Relaxed structures: P-4m2 Ga2AsP(100) [zincblende (110)] on R-3m RbYS2(11-20)

5 cells of Ga2AsP(100) on 2 of RbYS2(11-20), with [011] along [1-100]; the film is strained by +3.1% and −4.8% in the plane and +0.4% along its normal. The learned potential PET-MAD placed the film on the substrate, for up to three pairs of terminations. DFT then relaxed up to 6 Å on each side of the interface, with the rest of the substrate held and the rest of the film rigid, and the same atoms of each slab alone.

The interface (30 As, 60 Ga, 30 P, 18 Rb, 36 S and 18 Y atoms), relaxed in r2SCAN+rVV10:
192
Lattice="7.0104 0 0 -2.3368 15.2333 0 0 0 56" pbc="T T F"
Rb 0 0.002 7.608
Rb 2.337 7.618 7.608
S 2.516 2.405 7.888
S -0.175 5.217 7.888
S 4.853 10.022 7.888
S 2.162 12.834 7.888
Y 4.676 3.812 8.302
Y 0.002 11.429 8.302
Y 1.169 3.811 9.806
Y 3.506 11.427 9.806
Rb 3.507 0.002 9.853
Rb -1.167 7.618 9.853
S 5.895 2.254 9.991
S 3.454 5.367 9.99
S 1.221 9.87 9.991
S -1.219 12.984 9.99
Rb 0.004 -0.001 12
S 2.347 2.359 11.962
Y 4.674 3.81 12.044
S -0.008 5.258 11.963
Rb 2.34 7.616 12
S 4.684 9.976 11.962
Y 0.001 11.426 12.044
S 2.329 12.875 11.963
Rb 3.505 0 14
S 5.842 2.332 14
Y 1.168 3.808 14
S 3.505 5.285 14
Rb -1.168 7.617 14
S 1.168 9.949 14
Y 3.505 11.425 14
S -1.168 12.901 14
Rb 0 0 16.024
S 2.337 2.332 16.024
Y 4.674 3.808 16.024
S 0 5.285 16.024
Rb 2.337 7.617 16.024
S 4.674 9.949 16.024
Y 0 11.425 16.024
S 2.337 12.901 16.024
Rb 3.505 0 18.048
S 5.842 2.332 18.048
Y 1.168 3.808 18.048
S 3.505 5.285 18.048
Rb -1.168 7.617 18.048
S 1.168 9.949 18.048
Y 3.505 11.425 18.048
S -1.168 12.901 18.048
Y 4.635 3.759 20.028
Rb 2.342 7.629 20.01
S 4.699 9.98 19.983
Y 0.03 11.463 20.044
S -0.017 5.228 20.067
S 2.351 12.928 20.126
Rb 4.674 15.216 20.102
S 2.295 2.32 20.158
Rb -1.144 7.651 21.826
S 3.417 5.255 21.972
S 1.23 9.939 21.99
S 5.829 2.275 22.117
Y 3.58 11.344 22.138
S -1.154 12.978 22.14
Y 1.101 3.855 22.178
Rb 1.135 15.195 22.573
S 4.955 9.811 23.757
Y 4.64 3.809 23.888
S -0.44 5.544 23.946
Rb 2.516 7.61 23.861
Y -0.046 11.368 23.911
S 2.282 2.621 24.38
S 2.453 12.411 24.456
Rb 6.635 0.083 24.576
P 5.622 2.96 26.389
Ga -0.756 5.251 26.427
Ga 3.424 11.493 26.407
P -1.269 12.172 26.414
P 1.178 15.229 26.415
P 1.409 6.068 26.503
P 3.393 9.157 26.489
Ga 3.294 2.298 26.563
Ga -0.823 14.321 27.033
Ga 1.372 8.27 27.103
As 4.697 6.114 28.3
As 2.206 12.23 28.411
As 6.867 0.075 28.468
Ga -0.264 2.469 28.453
As 2.097 3.131 28.472
Ga 4.422 8.491 28.471
As -0.249 9.213 28.534
Ga -0.154 11.585 28.463
Ga 2.164 14.6 28.462
Ga 2.328 5.503 28.551
P 3.389 0.071 30.436
Ga 3.389 2.39 30.412
P 5.667 3.133 30.439
Ga 5.79 5.467 30.384
Ga 3.415 11.527 30.404
P -1.307 12.261 30.429
P 1.083 6.169 30.451
Ga 1.093 8.49 30.462
P 3.367 9.201 30.458
Ga -1.229 14.582 30.456
As 6.868 0.061 32.397
Ga -0.165 2.429 32.397
As 2.195 3.107 32.397
Ga 2.172 5.475 32.397
As 4.531 6.154 32.397
Ga 4.508 8.522 32.397
As -0.142 9.201 32.397
Ga -0.165 11.569 32.397
As 2.195 12.247 32.397
Ga 2.172 14.615 32.397
P 3.376 0.086 34.361
Ga 3.432 2.409 34.362
P 5.713 3.132 34.361
Ga 5.769 5.455 34.362
P 1.04 6.179 34.361
Ga 1.095 8.502 34.362
P 3.376 9.226 34.361
Ga 3.432 11.549 34.362
P -1.297 12.272 34.361
Ga -1.242 14.595 34.362
As 6.868 0.061 36.327
Ga -0.165 2.429 36.326
As 2.195 3.107 36.327
Ga 2.172 5.475 36.326
As 4.531 6.154 36.327
Ga 4.508 8.522 36.326
As -0.142 9.201 36.327
Ga -0.165 11.569 36.326
As 2.195 12.247 36.327
Ga 2.172 14.615 36.326
P 3.376 0.086 38.291
Ga 3.432 2.409 38.291
P 5.713 3.132 38.291
Ga 5.769 5.455 38.291
P 1.04 6.179 38.291
Ga 1.095 8.502 38.291
P 3.376 9.226 38.291
Ga 3.432 11.549 38.291
P -1.297 12.272 38.291
Ga -1.242 14.595 38.291
As 6.868 0.061 40.256
Ga -0.165 2.429 40.256
As 2.195 3.107 40.256
Ga 2.172 5.475 40.256
As 4.531 6.154 40.256
Ga 4.508 8.522 40.256
As -0.142 9.201 40.256
Ga -0.165 11.569 40.256
As 2.195 12.247 40.256
Ga 2.172 14.615 40.256
P 3.376 0.086 42.22
Ga 3.432 2.409 42.221
P 5.713 3.132 42.22
Ga 5.769 5.455 42.221
P 1.04 6.179 42.22
Ga 1.095 8.502 42.221
P 3.376 9.226 42.22
Ga 3.432 11.549 42.221
P -1.297 12.272 42.22
Ga -1.242 14.595 42.221
As 6.903 0.055 44.213
Ga -0.137 2.434 44.153
As 2.229 3.101 44.213
Ga 2.2 5.481 44.153
As 4.566 6.148 44.213
Ga 4.537 8.528 44.153
As -0.108 9.195 44.213
Ga -0.137 11.574 44.153
As 2.229 12.241 44.213
Ga 2.2 14.621 44.153
P 3.374 0.072 46.109
P 5.711 3.119 46.109
P 1.037 6.165 46.109
P 3.374 9.212 46.109
P -1.299 12.259 46.109
Ga 3.42 2.393 46.261
Ga 5.757 5.439 46.261
Ga 1.083 8.486 46.261
Ga 3.42 11.533 46.261
Ga -1.254 14.579 46.261
Ga 0.189 2.187 47.646
Ga 2.526 5.234 47.646
Ga 4.863 8.281 47.646
Ga 0.189 11.327 47.646
Ga 2.526 14.374 47.646
As 2.324 2.993 48.396
As 4.661 6.04 48.396
As -0.013 9.086 48.396
As 2.324 12.133 48.396
As 4.661 15.18 48.396

The strained slab of P-4m2 Ga2AsP(100) [zincblende (110)] alone (30 As, 60 Ga and 30 P atoms), relaxed in r2SCAN+rVV10:
120
Lattice="7.0104 0 0 -2.3368 15.2333 0 0 0 35.84" pbc="T T F"
P 5.823 3.004 6.889
P 1.149 6.051 6.889
P 3.485 9.098 6.889
P -1.188 12.144 6.889
P 1.149 15.191 6.889
Ga 3.722 2.173 7.446
Ga 6.059 5.219 7.445
Ga 1.385 8.266 7.446
Ga 3.722 11.313 7.445
Ga -0.952 14.359 7.445
As 6.843 0.061 9.02
Ga -0.196 2.442 8.971
As 2.169 3.107 9.02
Ga 2.141 5.488 8.971
As 4.506 6.154 9.02
Ga 4.478 8.535 8.971
As -0.167 9.201 9.02
Ga -0.196 11.582 8.971
As 2.169 12.248 9.02
Ga 2.141 14.629 8.971
P 3.376 0.071 10.978
Ga 3.425 2.398 10.995
P 5.712 3.118 10.978
Ga 5.762 5.444 10.995
P 1.038 6.165 10.978
Ga 1.089 8.491 10.995
P 3.375 9.211 10.978
Ga 3.425 11.538 10.995
P -1.298 12.258 10.978
Ga -1.248 14.585 10.995
As 6.856 0.064 12.949
Ga -0.178 2.432 12.949
As 2.182 3.111 12.949
Ga 2.159 5.479 12.949
As 4.519 6.157 12.949
Ga 4.496 8.525 12.949
As -0.155 9.204 12.949
Ga -0.178 11.572 12.949
As 2.182 12.251 12.949
Ga 2.159 14.619 12.949
P 3.364 0.089 14.914
Ga 3.42 2.412 14.914
P 5.701 3.136 14.914
Ga 5.756 5.459 14.914
P 1.027 6.182 14.914
Ga 1.083 8.505 14.914
P 3.364 9.229 14.914
Ga 3.42 11.552 14.914
P -1.31 12.276 14.914
Ga -1.254 14.599 14.914
As 6.856 0.064 16.879
Ga -0.178 2.432 16.879
As 2.182 3.111 16.879
Ga 2.159 5.479 16.879
As 4.519 6.157 16.879
Ga 4.496 8.525 16.879
As -0.155 9.204 16.879
Ga -0.178 11.572 16.879
As 2.182 12.251 16.879
Ga 2.159 14.619 16.879
P 3.364 0.089 18.843
Ga 3.42 2.412 18.844
P 5.701 3.136 18.843
Ga 5.756 5.459 18.844
P 1.027 6.182 18.843
Ga 1.083 8.505 18.844
P 3.364 9.229 18.843
Ga 3.42 11.552 18.844
P -1.31 12.276 18.843
Ga -1.254 14.599 18.844
As 6.856 0.064 20.809
Ga -0.178 2.432 20.808
As 2.182 3.111 20.809
Ga 2.159 5.479 20.808
As 4.519 6.157 20.809
Ga 4.496 8.525 20.808
As -0.155 9.204 20.809
Ga -0.178 11.572 20.808
As 2.182 12.251 20.809
Ga 2.159 14.619 20.808
P 3.364 0.089 22.773
Ga 3.42 2.412 22.773
P 5.701 3.136 22.773
Ga 5.756 5.459 22.773
P 1.027 6.182 22.773
Ga 1.083 8.505 22.773
P 3.364 9.229 22.773
Ga 3.42 11.552 22.773
P -1.31 12.276 22.773
Ga -1.254 14.599 22.773
Ga -0.149 2.438 24.705
Ga 2.188 5.484 24.705
Ga 4.524 8.531 24.705
Ga -0.149 11.578 24.705
Ga 2.188 14.624 24.705
As 6.891 0.058 24.765
As 2.217 3.105 24.765
As 4.554 6.151 24.765
As -0.12 9.198 24.765
As 2.217 12.245 24.765
P 3.362 0.075 26.662
P 5.699 3.122 26.662
P 1.025 6.169 26.662
P 3.362 9.215 26.662
P -1.312 12.262 26.662
Ga 3.407 2.396 26.813
Ga 5.744 5.443 26.813
Ga 1.071 8.489 26.813
Ga 3.407 11.536 26.813
Ga -1.266 14.583 26.813
Ga 0.177 2.191 28.198
Ga 2.514 5.237 28.198
Ga 4.851 8.284 28.198
Ga 0.177 11.331 28.198
Ga 2.514 14.377 28.198
As 2.312 2.996 28.948
As 4.648 6.043 28.948
As -0.025 9.09 28.948
As 2.312 12.136 28.948
As 4.648 15.183 28.948

The interface (30 As, 60 Ga, 30 P, 18 Rb, 36 S and 18 Y atoms), relaxed in r2SCAN+rVV10:
192
Lattice="7.0104 0 0 -2.3368 15.2333 0 0 0 56" pbc="T T F"
Rb 0 0.002 7.549
Rb 2.337 7.618 7.549
S 2.516 2.405 7.829
S -0.175 5.217 7.83
S 4.853 10.022 7.829
S 2.162 12.834 7.83
Y 4.676 3.812 8.244
Y 0.002 11.429 8.244
Y 1.169 3.811 9.748
Y 3.506 11.427 9.748
Rb 3.507 0.002 9.795
Rb -1.167 7.618 9.795
S 5.895 2.254 9.933
S 3.454 5.367 9.932
S 1.221 9.87 9.933
S -1.219 12.984 9.932
Rb 0.004 -0.001 11.942
S 2.347 2.359 11.904
S -0.008 5.258 11.905
Rb 2.34 7.616 11.942
S 4.684 9.976 11.904
S 2.329 12.875 11.905
Y 4.674 3.81 11.986
Y 0.001 11.426 11.986
Rb 3.505 0 13.942
S 5.842 2.332 13.942
Y 1.168 3.808 13.942
S 3.505 5.285 13.942
Rb -1.168 7.617 13.942
S 1.168 9.949 13.942
Y 3.505 11.425 13.942
S -1.168 12.901 13.942
Rb 0 0 15.966
S 2.337 2.332 15.966
Y 4.674 3.808 15.966
S 0 5.285 15.966
Rb 2.337 7.617 15.966
S 4.674 9.949 15.966
Y 0 11.425 15.966
S 2.337 12.901 15.966
Rb 3.505 0 17.989
S 5.842 2.332 17.989
Y 1.168 3.808 17.989
S 3.505 5.285 17.989
Rb -1.168 7.617 17.989
S 1.168 9.949 17.989
Y 3.505 11.425 17.989
S -1.168 12.901 17.989
Y 4.659 3.769 19.947
S -0.004 5.241 19.954
Rb 2.328 7.636 19.975
S 4.673 10.007 19.973
Y 0.015 11.466 19.993
Rb 4.671 15.219 20.031
S 2.334 2.303 20.071
S 2.332 12.925 20.102
Rb -1.172 7.651 21.789
S 3.474 5.295 21.893
S 1.185 9.96 21.991
S 5.861 2.251 22.053
Y 1.141 3.876 22.075
Y 3.531 11.353 22.134
S -1.201 12.984 22.12
Rb 3.431 0.021 22.519
S -0.218 5.452 23.686
Y 4.763 3.901 23.758
S 4.88 9.808 23.787
Rb 2.377 7.546 23.867
Y -0.115 11.378 23.887
S 2.362 2.767 24.401
Rb 6.667 0.131 24.524
S 2.34 12.472 24.504
As 3.265 0.065 26.451
As 5.436 3.114 26.501
As 0.92 6.176 26.534
As 3.155 9.201 26.535
As -1.47 12.256 26.451
Ga 3.155 11.616 26.56
Ga 3.069 2.445 26.669
Ga 5.767 5.389 27.151
Ga 1.056 8.398 27.333
Ga -1.121 14.441 27.281
Ga 1.994 14.663 28.549
Ga -0.347 2.513 28.577
P 1.916 3.241 28.591
Ga 2.006 5.567 28.629
Ga 4.264 8.635 28.605
Ga -0.3 11.669 28.56
P 1.992 12.344 28.556
P 6.627 0.18 28.672
P 4.286 6.297 28.701
P -0.474 9.359 28.747
As 3.139 0.162 30.572
Ga 3.052 2.545 30.575
As 5.433 3.204 30.576
Ga 5.434 5.588 30.648
As 0.783 6.264 30.618
As 3.097 9.319 30.622
Ga 3.075 11.702 30.574
As -1.552 12.357 30.569
Ga 0.741 8.649 30.659
Ga -1.567 14.736 30.654
P 6.619 0.198 32.574
Ga -0.336 2.521 32.574
P 1.945 3.244 32.574
Ga 2.001 5.567 32.574
P 4.282 6.291 32.574
Ga 4.338 8.614 32.574
P -0.392 9.338 32.574
Ga -0.336 11.661 32.574
P 1.945 12.384 32.574
Ga 2.001 14.707 32.574
As 3.1 0.173 34.539
Ga 3.077 2.541 34.539
As 5.437 3.219 34.539
Ga 5.414 5.587 34.539
As 0.763 6.266 34.539
Ga 0.74 8.634 34.539
As 3.1 9.313 34.539
Ga 3.077 11.681 34.539
As -1.574 12.359 34.539
Ga -1.597 14.727 34.539
P 6.619 0.198 36.503
Ga -0.336 2.521 36.504
P 1.945 3.244 36.503
Ga 2.001 5.567 36.504
P 4.282 6.291 36.503
Ga 4.338 8.614 36.504
P -0.392 9.338 36.503
Ga -0.336 11.661 36.504
P 1.945 12.384 36.503
Ga 2.001 14.707 36.504
As 3.1 0.173 38.469
Ga 3.077 2.541 38.468
As 5.437 3.219 38.469
Ga 5.414 5.587 38.468
As 0.763 6.266 38.469
Ga 0.74 8.634 38.468
As 3.1 9.313 38.469
Ga 3.077 11.681 38.468
As -1.574 12.359 38.469
Ga -1.597 14.727 38.468
P 6.619 0.198 40.433
Ga -0.336 2.521 40.433
P 1.945 3.244 40.433
Ga 2.001 5.567 40.433
P 4.282 6.291 40.433
Ga 4.338 8.614 40.433
P -0.392 9.338 40.433
Ga -0.336 11.661 40.433
P 1.945 12.384 40.433
Ga 2.001 14.707 40.433
As 3.1 0.173 42.398
Ga 3.077 2.541 42.398
As 5.437 3.219 42.398
Ga 5.414 5.587 42.398
As 0.763 6.266 42.398
Ga 0.74 8.634 42.398
As 3.1 9.313 42.398
Ga 3.077 11.681 42.398
As -1.574 12.359 42.398
Ga -1.597 14.727 42.398
P 6.629 0.179 44.364
Ga -0.331 2.505 44.35
P 1.956 3.225 44.364
Ga 2.006 5.552 44.35
P 4.292 6.272 44.364
Ga 4.343 8.598 44.35
P -0.381 9.319 44.364
Ga -0.33 11.645 44.35
P 1.955 12.366 44.364
Ga 2.006 14.692 44.35
As 3.096 0.169 46.326
As 5.433 3.216 46.326
As 0.76 6.263 46.326
As 3.096 9.309 46.326
As -1.577 12.356 46.326
Ga 3.069 2.542 46.372
Ga 5.406 5.589 46.372
Ga 0.732 8.636 46.372
Ga 3.069 11.682 46.372
Ga -1.604 14.729 46.372
Ga -0.025 2.283 47.9
Ga 2.312 5.33 47.9
Ga 4.648 8.377 47.9
Ga -0.025 11.423 47.9
Ga 2.312 14.47 47.9
P 6.746 0.069 48.454
P 2.073 3.115 48.454
P 4.409 6.162 48.454
P -0.264 9.209 48.454
P 2.073 12.255 48.454

The strained slab of P-4m2 Ga2AsP(100) [zincblende (110)] alone (30 As, 60 Ga and 30 P atoms), relaxed in r2SCAN+rVV10:
120
Lattice="7.0104 0 0 -2.3368 15.2333 0 0 0 35.84" pbc="T T F"
As 3.214 0.066 6.891
As 5.55 3.111 6.89
As 0.876 6.158 6.891
As 3.213 9.205 6.891
As -1.46 12.252 6.891
Ga 3.414 2.304 7.646
Ga 5.749 5.35 7.646
Ga 1.077 8.397 7.646
Ga 3.414 11.444 7.646
Ga -1.259 14.491 7.646
Ga -0.359 2.519 9.023
Ga 1.978 5.565 9.024
Ga 4.315 8.612 9.024
Ga -0.358 11.659 9.024
Ga 1.979 14.706 9.024
P 6.604 0.193 9.175
P 1.929 3.24 9.175
P 4.266 6.287 9.175
P -0.408 9.333 9.175
P 1.93 12.38 9.175
As 3.122 0.169 11.068
Ga 3.087 2.554 11.135
As 5.459 3.216 11.068
Ga 5.423 5.601 11.135
As 0.785 6.262 11.068
Ga 0.75 8.648 11.135
As 3.122 9.308 11.068
Ga 3.087 11.694 11.135
As -1.552 12.355 11.068
Ga -1.587 14.741 11.135
P 6.61 0.202 13.067
Ga -0.345 2.525 13.068
P 1.937 3.249 13.067
Ga 1.992 5.572 13.068
P 4.273 6.295 13.067
Ga 4.329 8.618 13.068
P -0.4 9.342 13.067
Ga -0.345 11.665 13.068
P 1.937 12.389 13.067
Ga 1.992 14.712 13.068
As 3.092 0.177 15.033
Ga 3.068 2.545 15.032
As 5.428 3.224 15.033
Ga 5.405 5.592 15.032
As 0.755 6.271 15.033
Ga 0.732 8.638 15.032
As 3.092 9.317 15.033
Ga 3.068 11.685 15.032
As -1.582 12.364 15.033
Ga -1.605 14.732 15.032
P 6.61 0.202 16.997
Ga -0.345 2.525 16.997
P 1.937 3.249 16.997
Ga 1.992 5.572 16.997
P 4.273 6.295 16.997
Ga 4.329 8.618 16.997
P -0.4 9.342 16.997
Ga -0.345 11.665 16.997
P 1.937 12.389 16.997
Ga 1.992 14.712 16.997
As 3.092 0.177 18.962
Ga 3.068 2.545 18.962
As 5.428 3.224 18.962
Ga 5.405 5.592 18.962
As 0.755 6.271 18.962
Ga 0.732 8.638 18.962
As 3.092 9.317 18.962
Ga 3.068 11.685 18.962
As -1.582 12.364 18.962
Ga -1.605 14.732 18.962
P 6.61 0.202 20.927
Ga -0.345 2.525 20.927
P 1.937 3.249 20.927
Ga 1.992 5.572 20.927
P 4.273 6.295 20.927
Ga 4.329 8.618 20.927
P -0.4 9.342 20.927
Ga -0.345 11.665 20.927
P 1.937 12.389 20.927
Ga 1.992 14.712 20.927
As 3.092 0.177 22.892
Ga 3.068 2.545 22.892
As 5.428 3.224 22.892
Ga 5.405 5.592 22.892
As 0.755 6.271 22.892
Ga 0.732 8.638 22.892
As 3.092 9.317 22.892
Ga 3.068 11.685 22.892
As -1.582 12.364 22.892
Ga -1.605 14.732 22.892
Ga -0.339 2.509 24.844
Ga 1.998 5.556 24.844
Ga 4.335 8.603 24.844
Ga -0.339 11.649 24.844
Ga 1.998 14.696 24.844
P 6.621 0.183 24.858
P 1.947 3.23 24.858
P 4.284 6.277 24.858
P -0.39 9.323 24.858
P 1.947 12.37 24.858
As 3.088 0.174 26.82
As 5.425 3.22 26.82
As 0.751 6.267 26.82
As 3.088 9.314 26.82
As -1.586 12.36 26.82
Ga 3.061 2.547 26.866
Ga 5.397 5.593 26.866
Ga 0.724 8.64 26.866
Ga 3.061 11.687 26.866
Ga -1.613 14.733 26.866
Ga -0.034 2.288 28.393
Ga 2.303 5.335 28.393
Ga 4.64 8.381 28.393
Ga -0.034 11.428 28.393
Ga 2.303 14.475 28.393
P 6.738 0.073 28.948
P 2.064 3.12 28.948
P 4.401 6.166 28.948
P -0.273 9.213 28.948
P 2.064 12.26 28.948
